Relaxed structures from a DFT study of the aqueous cleavage of the Si-O bond of Si(OH)3-OB(OH)2 (a cluster model of borosilicate glass) by HF; 3 further explicit waters

They can include metastable forms and fragments. Learned potentials proposed many of the starting structures.

The reactants' complex (1 B, 1 F, 12 H, 9 O and 1 Si atoms, singlet), relaxed in B3LYP-D4 in a continuum of water:
24
pbc="F F F"
O -1.902 -1.602 -1.49
B -1.548 -1.581 -0.176
O -2.441 -1.945 0.8
O -0.279 -1.203 0.208
Si 0.427 -0.765 1.613
O -0.343 0.639 2.003
O 0.293 -1.887 2.791
O 2.023 -0.596 1.414
F -0.06 -0.514 -3.093
O 0.5 1.491 -1.963
O 2.827 1.086 -0.551
O -1.394 2.049 -0.145
H -1.202 -1.258 -2.093
H -3.311 -2.193 0.452
H -0.083 1.126 2.799
H -0.594 -2.139 3.091
H 2.353 0.023 0.714
H 0.205 0.39 -2.579
H -0.211 1.697 -1.292
H 1.338 1.368 -1.452
H 3.508 0.689 -1.119
H 3.223 1.912 -0.225
H -1.093 1.59 0.671
H -2.234 1.623 -0.377

The products' complex (1 B, 1 F, 12 H, 9 O and 1 Si atoms, singlet), relaxed in B3LYP-D4 in a continuum of water:
24
pbc="F F F"
O -0.279 -1.703 1.141
B -0.938 -2.253 0.078
O -2.169 -2.829 0.236
O -0.373 -2.22 -1.182
Si -0.009 1.495 -1.759
O 0.862 0.113 -1.787
O 0.897 2.688 -1.147
O -1.467 1.296 -1.086
F -0.315 1.939 -3.276
O -1.511 0.818 1.537
O 2.084 -0.484 0.634
O 1.724 2.168 1.347
H 0.622 -1.338 0.945
H -2.483 -2.818 1.153
H 0.384 -0.748 -1.691
H 1.228 2.569 -0.212
H -1.529 1.126 -0.103
H -0.926 -2.63 -1.866
H -2.4 0.732 1.914
H -1.126 -0.084 1.575
H 1.922 -0.287 -0.315
H 2.926 -0.964 0.672
H 1.917 1.207 1.25
H 0.959 2.209 1.942

An intermediate (1 B, 1 F, 12 H, 9 O and 1 Si atoms, singlet), relaxed in B3LYP-D4 in a continuum of water:
24
pbc="F F F"
O -0.216 2.594 0.458
B -1.087 1.508 0.543
O -2.432 1.746 0.708
O -0.528 0.29 0.468
Si -1.048 -1.341 0.249
O -0.732 -1.232 -1.41
O -2.589 -0.976 0.83
O 0.2 -1.84 1.272
F -1.53 -3.006 0.04
O 2.421 -0.287 1.371
O 1.258 0.301 -2.363
O 2.094 1.576 -0.335
H -0.628 3.469 0.509
H -2.878 0.875 0.785
H -0.888 -2.055 -1.895
H -3.213 -1.716 0.818
H 0.279 -2.801 1.365
H 1.295 2.091 -0.015
H 3.187 -0.847 1.171
H 1.629 -0.889 1.339
H 0.498 -0.259 -2.039
H 0.882 0.887 -3.038
H 2.256 0.827 0.366
H 1.772 1.084 -1.195

An intermediate (1 B, 1 F, 12 H, 9 O and 1 Si atoms, singlet), relaxed in B3LYP-D4 in a continuum of water:
24
pbc="F F F"
O 0.13 2.572 0.281
B -0.781 1.585 0.517
O -2.119 1.785 0.431
O -0.263 0.332 0.87
Si -1.032 -1.439 0.911
O -0.583 -1.539 -0.691
O -2.468 -0.687 1.291
O 0.095 -1.733 2.087
F -1.695 -2.995 0.95
O 2.67 1.023 -1.679
O 0.177 0.336 -2.545
O 2.26 0.324 0.876
H -0.279 3.423 0.062
H -2.591 0.965 0.706
H -0.798 -2.382 -1.117
H -3.236 -1.272 1.357
H 0.102 -2.645 2.411
H 0.781 0.312 0.895
H 3.308 0.495 -2.184
H 1.781 0.788 -2.053
H -0.136 -0.305 -1.862
H -0.439 1.082 -2.494
H 2.605 -0.566 1.045
H 2.508 0.54 -0.067

An intermediate (1 B, 1 F, 12 H, 9 O and 1 Si atoms, singlet), relaxed in B3LYP-D4 in a continuum of water:
24
pbc="F F F"
O -1.9 2.06 -0.078
B -1.362 1.386 0.984
O -1.769 1.758 2.243
O -0.456 0.385 0.755
Si 0.455 -0.739 1.557
O 1.06 -1.36 -0.124
O 2.046 -0.369 1.851
O -0.177 -2.261 1.744
F -0.055 -0.23 3.119
O -0.931 -1.804 -1.785
O 1.941 0.693 -1.621
O -0.762 0.91 -2.33
H -1.545 1.717 -0.932
H -1.322 1.215 2.916
H 1.51 -0.639 -0.646
H 2.205 0.039 2.714
H -0.658 -2.391 2.574
H -1.022 -0.859 -2.056
H -1.762 -2.022 -1.336
H 2.597 0.509 -2.313
H 0.295 -1.642 -0.72
H 2.306 1.438 -1.117
H -0.905 1.27 -3.219
H 0.211 0.937 -2.182
